Relaxed structures: P63/mmc Ta2GaC(0001) on I-42d CuGaS2(101)

11 cells of Ta2GaC(0001) on 3 of CuGaS2(101), with [1-100] along [010]; the film is strained by +3.3% and −1.1% in the plane and −1.0% along its normal. The learned potential PET-MAD placed the film on the substrate, for up to three pairs of terminations. DFT then relaxed up to 6 Å on each side of the interface, with the rest of the substrate held and the rest of the film rigid, and the same atoms of each slab alone.

The interface (22 C, 30 Cu, 52 Ga, 60 S and 44 Ta atoms), relaxed in r2SCAN+rVV10:
208
Lattice="5.3055 0 0 -2.6528 17.5959 0 0 0 50.4" pbc="T T F"
S 3.659 1.563 7.295
S 1.006 7.428 7.295
S -1.647 13.293 7.295
Cu 5.232 0.267 7.849
Cu 2.58 6.132 7.849
Cu -0.073 11.998 7.849
Cu -0.305 2.854 8.501
Cu 2.348 8.719 8.501
Cu -0.305 14.585 8.501
S 4.074 4.95 8.801
S 1.422 10.816 8.801
S -1.231 16.681 8.801
Ga 2.738 0.956 9.252
Ga 0.085 6.821 9.252
Ga 2.738 12.686 9.252
S 1.361 2.685 9.958
S 4.013 8.55 9.958
S 1.361 14.416 9.958
Ga 2.645 4.486 10.547
Ga -0.008 10.351 10.547
Ga 2.645 16.216 10.547
S 3.971 0.38 11.132
S 1.318 6.245 11.132
S -1.335 12.111 11.132
Cu 0.001 2.138 11.709
Cu 2.654 8.004 11.709
Cu 0.001 13.869 11.709
S 3.982 3.899 12.308
S 1.329 9.764 12.308
S -1.324 15.629 12.308
Cu 0 5.665 12.9
Cu 2.653 11.53 12.9
Cu 0 17.395 12.9
S 1.326 1.565 13.489
S 3.979 7.43 13.489
S 1.326 13.295 13.489
Ga 2.653 3.332 14.083
Ga 0 9.197 14.083
Ga 2.653 15.063 14.083
S 1.324 5.098 14.674
S -1.329 10.964 14.674
S 1.324 16.829 14.674
Ga 0 0.999 15.266
Ga 2.653 6.865 15.266
Ga 0 12.73 15.266
S 3.979 2.767 15.859
S 1.326 8.632 15.859
S -1.326 14.497 15.859
Cu 0 4.532 16.449
Cu 2.653 10.397 16.449
Cu 0 16.262 16.449
S 1.329 0.433 17.04
S 3.982 6.298 17.04
S 1.329 12.164 17.04
Cu 2.653 2.199 17.632
Cu 0 8.065 17.632
Cu 2.653 13.93 17.632
S 1.326 3.964 18.221
S -1.326 9.83 18.221
S 1.326 15.695 18.221
Ga 2.653 5.732 18.815
Ga 0 11.597 18.815
Ga 2.653 17.462 18.815
S 3.977 1.633 19.406
S 1.324 7.498 19.406
S -1.329 13.363 19.406
Ga 0 3.399 19.998
Ga 2.653 9.264 19.998
Ga 0 15.13 19.998
S 3.979 5.166 20.591
S 1.326 11.032 20.591
S -1.326 16.897 20.591
Cu 2.653 1.066 21.181
Cu 0 6.931 21.181
Cu 2.653 12.797 21.181
S 1.329 2.832 21.772
S 3.982 8.698 21.772
S 1.329 14.563 21.772
Cu 2.653 4.599 22.364
Cu 0 10.464 22.364
Cu 2.653 16.329 22.364
S 3.979 0.499 22.953
S 1.326 6.364 22.953
S -1.326 12.229 22.953
Ga 0 2.266 23.546
Ga 2.653 8.131 23.546
Ga 0 13.997 23.546
S 3.977 4.032 24.138
S 1.324 9.898 24.138
S -1.329 15.763 24.138
Ga 0.045 5.787 24.731
Ga 2.702 11.64 24.726
Ga 0.049 17.509 24.716
S 1.371 1.703 25.296
S 3.974 7.548 25.327
S 1.346 13.404 25.304
Cu 2.67 3.464 25.99
Cu -0.007 9.32 25.957
Cu 2.648 15.178 25.975
S 1.21 16.887 26.542
S 1.245 5.183 26.555
S -1.469 10.993 26.564
Cu 0.002 0.974 26.943
Cu 0.05 12.62 27.004
Cu 2.687 6.85 27.107
S -1.212 14.465 27.638
S 4.132 2.831 27.719
Ga -0.954 16.95 27.744
S 1.251 8.647 27.758
Ga 4.492 5.332 27.852
Ga 1.752 11.092 27.87
Ga 0.514 8.924 29.843
Ga -1.649 14.323 29.788
Ga 3.902 2.718 29.895
S 1.338 13.592 30.119
S 1.494 1.049 30.216
S 0.526 5.441 30.242
S 3.232 10.541 30.201
S 1.464 16.884 30.172
S 3.17 7.247 30.263
Ta 5.013 0.878 31.91
Ta -0.354 7.204 31.938
Ta 2.353 8.886 31.94
Ta 2.342 12.139 31.919
Ta 2.294 15.308 31.905
Ta -0.302 16.919 31.895
Ta 2.304 5.649 31.971
Ta -0.334 10.507 31.982
Ta -0.278 13.733 32.009
Ta 2.313 2.425 32.085
Ta -0.349 4.034 32.051
C 1.47 7.249 33.143
C -1.18 8.903 33.126
C 1.478 10.515 33.145
C 1.447 0.847 33.239
C 1.44 4.051 33.221
C 4.111 5.647 33.183
C -1.189 12.113 33.154
C 1.476 13.717 33.233
C -1.201 15.295 33.162
C 1.448 16.876 33.194
C 4.088 2.438 33.253
Ta 0.593 8.865 34.338
Ta 3.244 0.845 34.431
Ta 0.559 2.477 34.441
Ta 3.217 4.096 34.429
Ta 0.582 5.69 34.4
Ta 3.251 7.284 34.366
Ta 3.242 10.48 34.383
Ta 0.591 12.06 34.394
Ta -2.056 13.677 34.399
Ta 0.581 15.281 34.412
Ta -2.054 16.867 34.413
Ga 5.044 0.874 36.537
Ga 2.391 2.474 36.537
Ga -0.262 4.074 36.537
Ga 2.391 5.673 36.537
Ga -0.262 7.273 36.537
Ga 2.391 8.873 36.537
Ga -0.262 10.472 36.537
Ga 2.391 12.072 36.537
Ga -0.262 13.671 36.537
Ga 2.391 15.271 36.537
Ga -0.262 16.871 36.537
Ta 3.219 0.876 38.669
Ta 0.566 2.475 38.669
Ta 3.219 4.075 38.669
Ta 0.566 5.675 38.669
Ta 3.219 7.274 38.669
Ta 0.566 8.874 38.669
Ta 3.219 10.474 38.669
Ta 0.566 12.073 38.669
Ta 3.219 13.673 38.669
Ta 0.566 15.272 38.669
Ta -2.086 16.872 38.669
C 1.445 0.875 39.905
C 4.098 2.474 39.905
C 1.445 4.074 39.905
C 4.098 5.673 39.905
C 1.445 7.273 39.905
C -1.208 8.873 39.905
C 1.445 10.472 39.905
C -1.208 12.072 39.905
C 1.445 13.672 39.905
C -1.208 15.271 39.905
C 1.445 16.871 39.905
Ta 4.97 0.875 41.127
Ta 2.318 2.475 41.127
Ta -0.335 4.074 41.127
Ta 2.318 5.674 41.127
Ta -0.335 7.274 41.127
Ta 2.318 8.873 41.127
Ta -0.335 10.473 41.127
Ta 2.318 12.073 41.127
Ta -0.335 13.672 41.127
Ta 2.318 15.272 41.127
Ta -0.335 16.872 41.127
Ga 3.203 0.874 43.235
Ga 0.55 2.473 43.235
Ga 3.203 4.073 43.235
Ga 0.55 5.672 43.235
Ga 3.202 7.272 43.235
Ga 0.55 8.872 43.235
Ga 3.202 10.471 43.235
Ga 0.55 12.071 43.235
Ga 3.202 13.671 43.235
Ga 0.55 15.27 43.235
Ga -2.103 16.87 43.235

The strained slab of P63/mmc Ta2GaC(0001) alone (22 C, 22 Ga and 44 Ta atoms), relaxed in r2SCAN+rVV10:
88
Lattice="5.3055 0 0 -2.6528 17.5959 0 0 0 25.6" pbc="T T F"
Ta 4.709 0.702 7.208
Ta 2.056 2.302 7.208
Ta 4.709 3.901 7.208
Ta 2.056 5.501 7.208
Ta -0.596 7.101 7.208
Ta 2.056 8.7 7.208
Ta -0.596 10.3 7.208
Ta 2.056 11.899 7.208
Ta -0.596 13.499 7.208
Ta 2.056 15.099 7.208
Ta -0.596 16.698 7.208
C 1.19 0.704 8.362
C 3.843 2.303 8.362
C 1.19 3.903 8.362
C 3.843 5.502 8.362
C 1.19 7.102 8.362
C 3.843 8.702 8.362
C 1.19 10.301 8.362
C -1.462 11.901 8.362
C 1.19 13.501 8.362
C -1.462 15.1 8.362
C 1.19 16.7 8.362
Ta 2.975 0.705 9.598
Ta 0.322 2.304 9.598
Ta 2.975 3.904 9.598
Ta 0.322 5.504 9.598
Ta 2.975 7.103 9.598
Ta 0.322 8.703 9.598
Ta 2.975 10.303 9.598
Ta 0.322 11.902 9.598
Ta 2.975 13.502 9.598
Ta 0.322 15.101 9.598
Ta -2.33 16.701 9.598
Ga 4.778 0.702 11.74
Ga 2.126 2.301 11.74
Ga -0.527 3.901 11.74
Ga 2.126 5.501 11.74
Ga -0.527 7.1 11.74
Ga 2.126 8.7 11.74
Ga -0.527 10.3 11.74
Ga 2.126 11.899 11.74
Ga -0.527 13.499 11.74
Ga 2.126 15.098 11.74
Ga -0.527 16.698 11.74
Ta 2.954 0.703 13.872
Ta 0.301 2.303 13.872
Ta 2.954 3.902 13.872
Ta 0.301 5.502 13.872
Ta 2.954 7.102 13.872
Ta 0.301 8.701 13.872
Ta 2.954 10.301 13.872
Ta 0.301 11.901 13.872
Ta 2.954 13.5 13.872
Ta 0.301 15.1 13.872
Ta -2.352 16.7 13.872
C 1.179 0.702 15.109
C 3.832 2.302 15.109
C 1.179 3.901 15.109
C 3.832 5.501 15.109
C 1.179 7.101 15.109
C 3.832 8.7 15.109
C 1.179 10.3 15.109
C -1.473 11.899 15.109
C 1.179 13.499 15.109
C -1.473 15.099 15.109
C 1.179 16.698 15.109
Ta 4.705 0.703 16.33
Ta 2.052 2.302 16.33
Ta 4.705 3.902 16.33
Ta 2.052 5.502 16.33
Ta -0.601 7.101 16.33
Ta 2.052 8.701 16.33
Ta -0.6 10.3 16.33
Ta 2.052 11.9 16.33
Ta -0.601 13.5 16.33
Ta 2.052 15.099 16.33
Ta -0.601 16.699 16.33
Ga 2.937 0.701 18.438
Ga 0.284 2.301 18.438
Ga 2.937 3.9 18.438
Ga 0.284 5.5 18.438
Ga 2.937 7.099 18.438
Ga 0.284 8.699 18.438
Ga 2.937 10.299 18.438
Ga 0.284 11.898 18.438
Ga 2.937 13.498 18.438
Ga 0.284 15.098 18.438
Ga -2.369 16.697 18.438

The interface (22 C, 30 Cu, 52 Ga, 60 S and 44 Ta atoms), relaxed in r2SCAN+rVV10:
208
Lattice="5.3055 0 0 -2.6528 17.5959 0 0 0 50.4" pbc="T T F"
S 3.98 5.031 7.271
S 1.327 10.896 7.271
S -1.326 16.762 7.271
S 1.266 2.735 8.258
S 3.919 8.601 8.258
S 1.266 14.466 8.258
Ga 2.272 0.771 8.396
Ga -0.381 6.636 8.396
Ga 2.272 12.501 8.396
Ga 2.645 4.394 8.95
Ga -0.008 10.259 8.95
Ga 2.645 16.124 8.95
S 4.054 0.371 9.679
S 1.401 6.236 9.679
S -1.252 12.102 9.679
Cu 0.099 2.175 10.139
Cu 2.752 8.04 10.139
Cu 0.099 13.906 10.139
S 3.967 3.873 10.78
S 1.314 9.738 10.78
S -1.339 15.604 10.78
Cu -0.033 5.646 11.361
Cu 2.62 11.511 11.361
Cu -0.033 17.377 11.361
S 1.327 1.569 11.973
S 3.98 7.435 11.973
S 1.327 13.3 11.973
Ga 2.653 3.332 12.562
Ga 0 9.197 12.562
Ga 2.653 15.063 12.562
S 1.324 5.098 13.154
S -1.329 10.964 13.154
S 1.324 16.829 13.154
Ga 0 0.999 13.745
Ga 2.653 6.865 13.745
Ga 0 12.73 13.745
S 3.979 2.767 14.339
S 1.326 8.632 14.339
S -1.326 14.497 14.339
Cu 0 4.532 14.928
Cu 2.653 10.397 14.928
Cu 0 16.262 14.928
S 1.329 0.433 15.52
S 3.982 6.298 15.52
S 1.329 12.164 15.52
Cu 2.653 2.199 16.111
Cu 0 8.065 16.111
Cu 2.653 13.93 16.111
S 1.326 3.964 16.701
S -1.326 9.83 16.701
S 1.326 15.695 16.701
Ga 2.653 5.732 17.294
Ga 0 11.597 17.294
Ga 2.653 17.462 17.294
S 3.977 1.633 17.886
S 1.324 7.498 17.886
S -1.329 13.363 17.886
Ga 0 3.399 18.477
Ga 2.653 9.264 18.477
Ga 0 15.13 18.477
S 3.979 5.166 19.071
S 1.326 11.032 19.071
S -1.326 16.897 19.071
Cu 2.653 1.066 19.66
Cu 0 6.931 19.66
Cu 2.653 12.797 19.66
S 1.329 2.832 20.252
S 3.982 8.698 20.252
S 1.329 14.563 20.252
Cu 2.653 4.599 20.843
Cu 0 10.464 20.843
Cu 2.653 16.329 20.843
S 3.979 0.499 21.432
S 1.326 6.364 21.432
S -1.326 12.229 21.432
Ga 0 2.266 22.026
Ga 2.653 8.131 22.026
Ga 0 13.997 22.026
S 3.977 4.032 22.618
S 1.324 9.898 22.618
S -1.329 15.763 22.618
Ga 0 5.798 23.209
Ga 2.653 11.664 23.209
Ga 0 17.529 23.209
S 1.326 1.701 23.803
S 3.979 7.566 23.803
S 1.326 13.431 23.803
Cu 2.653 3.466 24.392
Cu 0 9.331 24.392
Cu 2.653 15.196 24.392
S -1.337 11.109 24.933
S 1.333 5.244 24.955
S 1.343 16.991 24.973
Cu 2.709 6.955 25.615
Cu -0.005 12.854 25.551
Cu 0.09 1.111 25.676
S 1.351 8.73 26.133
S 4.002 2.86 26.201
S -1.311 14.615 26.152
Ga 2.532 10.617 26.634
Ga 0.002 4.669 26.724
Ga -0.007 16.427 26.727
S 1.183 12.278 27.411
S 3.982 6.435 27.464
S 1.335 0.516 27.552
Ga -0.097 8.316 27.835
Ga 2.605 14.005 27.863
Ga 2.715 2.292 28.061
S -1.256 10.233 28.239
S 1.594 4.291 28.299
S 1.437 15.887 28.405
Cu 3.292 5.81 29.696
Cu 0.463 11.548 29.734
Cu -1.921 16.939 29.77
S 3.901 1.964 30.036
Cu 0.434 5.034 30
Cu 2.771 9.934 29.982
Cu 0.158 14.99 29.972
S 0.484 8.217 30.103
S 3.119 13.264 30.07
Ta -0.545 6.715 31.838
Ta -0.476 9.907 31.815
Ta 2.141 11.633 31.84
Ta 4.774 0.41 31.897
Ta 2.14 1.965 31.903
Ta 4.729 3.544 31.869
Ta 2.14 8.331 31.922
Ta -0.524 13.204 31.88
Ta 2.142 14.777 31.85
Ta 2.147 5.13 31.976
Ta -0.545 16.434 31.978
C 1.279 9.965 33.035
C -1.379 11.56 33.034
C 1.221 0.415 33.132
C 3.872 1.968 33.128
C 1.229 3.546 33.102
C 3.924 5.142 33.126
C 1.247 6.734 33.089
C 3.94 8.366 33.075
C 1.28 13.196 33.07
C -1.396 14.789 33.077
C 1.262 16.391 33.089
Ta 3.018 0.373 34.339
Ta 0.363 1.979 34.335
Ta 3.029 3.571 34.344
Ta 0.372 5.174 34.322
Ta 3.055 6.786 34.318
Ta 0.393 8.374 34.311
Ta 3.051 9.979 34.26
Ta 0.397 11.566 34.258
Ta 3.045 13.168 34.303
Ta 0.394 14.759 34.299
Ta -2.288 16.361 34.319
Ga 4.846 0.372 36.45
Ga 2.193 1.972 36.45
Ga -0.46 3.571 36.45
Ga 2.193 5.171 36.45
Ga -0.46 6.771 36.45
Ga 2.193 8.37 36.45
Ga -0.46 9.97 36.45
Ga 2.193 11.57 36.45
Ga -0.46 13.169 36.45
Ga 2.193 14.769 36.45
Ga -0.459 16.369 36.45
Ta 3.021 0.374 38.582
Ta 0.369 1.973 38.582
Ta 3.021 3.573 38.582
Ta 0.369 5.173 38.582
Ta 3.021 6.772 38.582
Ta 0.369 8.372 38.582
Ta 3.021 9.971 38.582
Ta 0.369 11.571 38.582
Ta 3.021 13.171 38.582
Ta 0.369 14.77 38.582
Ta -2.284 16.37 38.582
C 1.247 0.372 39.819
C 3.9 1.972 39.819
C 1.247 3.572 39.819
C 3.9 5.171 39.819
C 1.247 6.771 39.819
C 3.9 8.371 39.819
C 1.247 9.97 39.819
C -1.406 11.57 39.819
C 1.247 13.169 39.819
C -1.406 14.769 39.819
C 1.247 16.369 39.819
Ta 4.773 0.373 41.04
Ta 2.12 1.973 41.04
Ta -0.533 3.572 41.04
Ta 2.12 5.172 41.04
Ta -0.533 6.772 41.04
Ta 2.12 8.371 41.04
Ta -0.533 9.971 41.04
Ta 2.12 11.57 41.04
Ta -0.533 13.17 41.04
Ta 2.12 14.77 41.04
Ta -0.533 16.369 41.04
Ga 3.005 0.371 43.148
Ga 0.352 1.971 43.148
Ga 3.005 3.571 43.148
Ga 0.352 5.17 43.148
Ga 3.005 6.77 43.148
Ga 0.352 8.37 43.148
Ga 3.005 9.969 43.148
Ga 0.352 11.569 43.148
Ga 3.005 13.168 43.148
Ga 0.352 14.768 43.148
Ga -2.301 16.368 43.148
